Relaxed structures: P63/mmc Ru(0001) on F-43m GaAs(111)B

9 cells of Ru(0001) on 4 of GaAs(111)B, with [2-1-10] along [10-1]; the film is strained by −1.3% and −1.3% in the plane and +0.8% along its normal. The learned potential PET-MAD placed the film on the substrate, for up to three pairs of terminations. DFT then relaxed up to 6 Å on each side of the interface, with the rest of the substrate held and the rest of the film rigid, and the same atoms of each slab alone.

The interface (As28Ga28Ru54), relaxed in r2SCAN+rVV10:
110
Lattice="7.9899 0 0 -3.9949 6.9194 0 0 0 48" pbc="T T F"
As -2.003 5.761 6.944
Ga -2.003 3.704 8.502
Ga -3.782 6.794 8.511
Ga -0.223 6.79 8.512
As 5.984 1.148 9.031
Ga 1.994 3.463 9.386
As 1.994 1.129 9.65
As -0.03 4.619 9.651
As 4.017 4.624 9.654
Ga 5.992 1.155 11.748
Ga 1.997 1.166 12.072
Ga 0.011 4.606 12.072
Ga 3.985 4.607 12.075
As 0 2.307 12.806
As 3.995 2.307 12.806
As -1.998 5.766 12.806
As 1.998 5.766 12.806
Ga 0 2.307 15.253
Ga 3.995 2.307 15.253
Ga -1.998 5.766 15.253
Ga 1.998 5.766 15.253
As 0 0 16.068
As 3.995 0 16.068
As -1.997 3.46 16.068
As 1.997 3.46 16.068
Ga 0 0 18.514
Ga 3.995 0 18.514
Ga -1.997 3.46 18.514
Ga 1.997 3.46 18.514
As 1.998 1.153 19.33
As 5.992 1.153 19.33
As 0 4.613 19.33
As 3.995 4.613 19.33
Ga 1.998 1.153 21.776
Ga 5.992 1.153 21.776
Ga 0 4.613 21.776
Ga 3.995 4.613 21.776
As 0 2.307 22.592
As 3.995 2.307 22.592
As -1.998 5.766 22.592
As 1.998 5.766 22.592
Ga 0 2.291 25.014
Ga -1.999 5.767 25.017
Ga 2.011 5.773 25.014
Ga 3.995 2.306 25.127
As 1.939 3.493 25.841
As -1.939 3.487 25.853
As -3.988 6.915 25.924
As 0.006 6.854 25.854
Ga 1.302 3.86 28.235
Ga -1.327 3.87 28.25
Ga -0.022 6.131 28.25
Ga 7.972 0.008 28.413
As 2.355 1.367 28.482
As 5.6 1.378 28.487
As 3.987 4.193 28.482
Ru 3.989 0.748 30.309
Ru 2.632 3.092 30.305
Ru 5.34 3.087 30.31
Ru -0.004 3.067 30.422
Ru -1.348 5.389 30.442
Ru 1.336 5.387 30.422
Ru 6.694 0.746 30.526
Ru 1.291 0.751 30.535
Ru 3.988 5.423 30.535
Ru 2.671 1.548 32.541
Ru 5.307 1.547 32.544
Ru -1.34 3.841 32.511
Ru 1.332 3.842 32.506
Ru 3.988 3.829 32.541
Ru -0.003 6.156 32.511
Ru -0.011 1.563 32.583
Ru -2.651 6.141 32.578
Ru 2.635 6.144 32.583
Ru 1.344 0.766 34.666
Ru 4 0.76 34.673
Ru 6.658 0.767 34.669
Ru 0.007 3.081 34.686
Ru 2.663 3.073 34.674
Ru 5.335 3.072 34.673
Ru -1.317 5.371 34.679
Ru 1.329 5.37 34.686
Ru 4.002 5.369 34.667
Ru -0.024 1.549 36.84
Ru 2.64 1.549 36.84
Ru 5.303 1.549 36.84
Ru -1.355 3.856 36.84
Ru 1.308 3.856 36.84
Ru 3.971 3.856 36.84
Ru -2.687 6.162 36.84
Ru -0.024 6.162 36.84
Ru 2.64 6.162 36.84
Ru 1.309 0.782 39.002
Ru 3.972 0.782 39.002
Ru 6.636 0.782 39.002
Ru -0.023 3.088 39.002
Ru 2.641 3.088 39.002
Ru 5.304 3.088 39.002
Ru -1.354 5.395 39.002
Ru 1.309 5.395 39.002
Ru 3.972 5.395 39.002
Ru -0.022 1.549 41.07
Ru 2.641 1.549 41.07
Ru 5.305 1.549 41.07
Ru -1.354 3.855 41.07
Ru 1.31 3.855 41.07
Ru 3.973 3.855 41.07
Ru -2.685 6.162 41.07
Ru -0.022 6.162 41.07
Ru 2.641 6.162 41.07

The strained slab of P63/mmc Ru(0001) alone (Ru54), relaxed in r2SCAN+rVV10:
54
Lattice="7.9899 0 0 -3.9949 6.9194 0 0 0 24" pbc="T T F"
Ru 1.345 0.758 6.688
Ru 4.008 0.758 6.688
Ru 6.671 0.758 6.688
Ru 0.013 3.064 6.688
Ru 2.676 3.064 6.688
Ru 5.339 3.064 6.688
Ru -1.319 5.371 6.688
Ru 1.345 5.371 6.688
Ru 4.008 5.371 6.688
Ru 0.009 1.529 8.756
Ru 2.673 1.529 8.756
Ru 5.336 1.529 8.756
Ru -1.322 3.835 8.756
Ru 1.341 3.835 8.756
Ru 4.004 3.835 8.756
Ru -2.654 6.142 8.756
Ru 0.009 6.142 8.756
Ru 2.673 6.142 8.756
Ru 1.354 0.753 10.891
Ru 4.017 0.753 10.891
Ru 6.68 0.753 10.891
Ru 0.022 3.059 10.891
Ru 2.685 3.059 10.891
Ru 5.349 3.059 10.891
Ru -1.31 5.366 10.891
Ru 1.353 5.366 10.891
Ru 4.017 5.366 10.891
Ru 0.001 1.534 13.066
Ru 2.664 1.534 13.066
Ru 5.327 1.534 13.066
Ru -1.331 3.84 13.066
Ru 1.332 3.84 13.066
Ru 3.995 3.84 13.066
Ru -2.663 6.147 13.066
Ru 0.001 6.147 13.066
Ru 2.664 6.147 13.066
Ru 1.333 0.767 15.228
Ru 3.996 0.767 15.228
Ru 6.66 0.767 15.228
Ru 0.001 3.073 15.228
Ru 2.665 3.073 15.228
Ru 5.328 3.073 15.228
Ru -1.33 5.38 15.228
Ru 1.333 5.38 15.228
Ru 3.996 5.38 15.228
Ru 0.002 1.534 17.295
Ru 2.666 1.534 17.295
Ru 5.329 1.534 17.295
Ru -1.33 3.84 17.295
Ru 1.334 3.84 17.295
Ru 3.997 3.84 17.295
Ru -2.661 6.147 17.295
Ru 0.002 6.147 17.295
Ru 2.666 6.147 17.295

The interface (As28Ga28Ru54), relaxed in r2SCAN+rVV10:
110
Lattice="7.9899 0 0 -3.9949 6.9194 0 0 0 46.08" pbc="T T F"
Ga 3.992 2.481 6.505
Ga -2.154 5.673 6.505
Ga 2.153 5.671 6.501
As -0.003 0.291 6.589
As -1.746 3.308 6.587
As 1.741 3.31 6.586
As 0 6.915 6.649
Ga 0.002 0.004 9.07
Ga -1.991 3.454 9.07
Ga 1.993 3.455 9.067
Ga 0.003 6.918 9.145
As 1.993 1.155 9.934
As 6.001 1.155 9.935
As 0.002 4.604 9.934
As 3.996 4.611 9.924
Ga 1.998 1.153 12.371
Ga 5.992 1.153 12.371
Ga 0 4.613 12.371
Ga 3.995 4.613 12.371
As 0 2.307 13.187
As 3.995 2.307 13.187
As -1.998 5.766 13.187
As 1.998 5.766 13.187
Ga 0 2.307 15.633
Ga 3.995 2.307 15.633
Ga -1.998 5.766 15.633
Ga 1.998 5.766 15.633
As 0 0 16.449
As 3.995 0 16.449
As -1.997 3.46 16.449
As 1.997 3.46 16.449
Ga 0 0 18.895
Ga 3.995 0 18.895
Ga -1.997 3.46 18.895
Ga 1.997 3.46 18.895
As 1.998 1.153 19.71
As 5.992 1.153 19.71
As 0 4.613 19.71
As 3.995 4.613 19.71
Ga 1.998 1.153 22.157
Ga 5.992 1.153 22.157
Ga 0 4.613 22.157
Ga 3.995 4.613 22.157
As -0.048 2.271 22.949
As 4.038 2.271 22.95
As 1.992 5.824 22.984
As -2 5.78 23.068
As 1.991 3.535 25.056
Ga 4.172 2.241 25.426
Ga -0.174 2.252 25.425
Ga 1.982 5.912 25.525
Ga -2.018 5.821 25.601
As -1.997 3.509 26.489
As 7.934 0.002 26.679
As 0.02 6.914 26.7
Ga 2.046 2.731 27.199
Ru -0.635 1.16 28.999
Ru 4.654 1.165 29.001
Ru -1.987 3.468 28.962
Ru -3.318 5.785 29.007
Ru -0.647 5.789 29.007
Ru 2.011 5.763 29.035
Ru 2.007 1.155 29.05
Ru 0.642 3.495 29.07
Ru 3.378 3.497 29.082
Ru 0.677 0.389 31.091
Ru 3.358 0.387 31.102
Ru 6.016 0.408 31.089
Ru -0.664 2.703 31.121
Ru 2.014 2.704 31.092
Ru 4.685 2.702 31.128
Ru -1.98 5.001 31.083
Ru 0.685 5.023 31.11
Ru 3.348 5.023 31.109
Ru -0.659 1.174 33.23
Ru 2 1.167 33.219
Ru 4.667 1.176 33.234
Ru -1.995 3.486 33.233
Ru 0.667 3.483 33.231
Ru 3.334 3.485 33.236
Ru -3.322 5.792 33.238
Ru -0.667 5.79 33.233
Ru 2.002 5.791 33.236
Ru 0.699 0.39 35.41
Ru 3.363 0.39 35.41
Ru 6.026 0.39 35.41
Ru -0.632 2.697 35.41
Ru 2.031 2.697 35.41
Ru 4.694 2.697 35.41
Ru -1.964 5.003 35.41
Ru 0.699 5.003 35.41
Ru 3.363 5.003 35.41
Ru -0.633 1.161 37.572
Ru 2.03 1.161 37.572
Ru 4.693 1.161 37.572
Ru -1.965 3.467 37.572
Ru 0.699 3.467 37.572
Ru 3.362 3.467 37.572
Ru -3.296 5.774 37.572
Ru -0.633 5.774 37.572
Ru 2.03 5.774 37.572
Ru 0.701 0.392 39.639
Ru 3.364 0.392 39.639
Ru 6.027 0.392 39.639
Ru -0.631 2.698 39.639
Ru 2.032 2.698 39.639
Ru 4.695 2.698 39.639
Ru -1.963 5.005 39.639
Ru 0.701 5.005 39.639
Ru 3.364 5.005 39.639
